Relaxed structures from a DFT study of a free-standing 0.24 nm thick (111) film of Al3Sc (Pm-3m); 1 atomic layer

They can include metastable forms, forms that only their symmetry keeps from distorting, and reference structures, such as a clean host or a free molecule. Many lattices were held, and may come from another functional.

A film (3 Al and 1 Sc atoms), relaxed in PBEsol:
4
Lattice="5.7793 0 0 2.8897 5.0051 0 0 0 15" pbc="T T F"
Sc 0 0 7.5
Al 2.89 0 7.5
Al 1.445 2.503 7.5
Al 4.334 2.503 7.5

A film (3 Al and 1 Sc atoms), relaxed in r2SCAN:
4
Lattice="5.7793 0 0 2.8897 5.0051 0 0 0 15" pbc="T T F"
Sc 0 0 7.5
Al 2.89 0 7.5
Al 1.445 2.503 7.5
Al 4.334 2.503 7.5
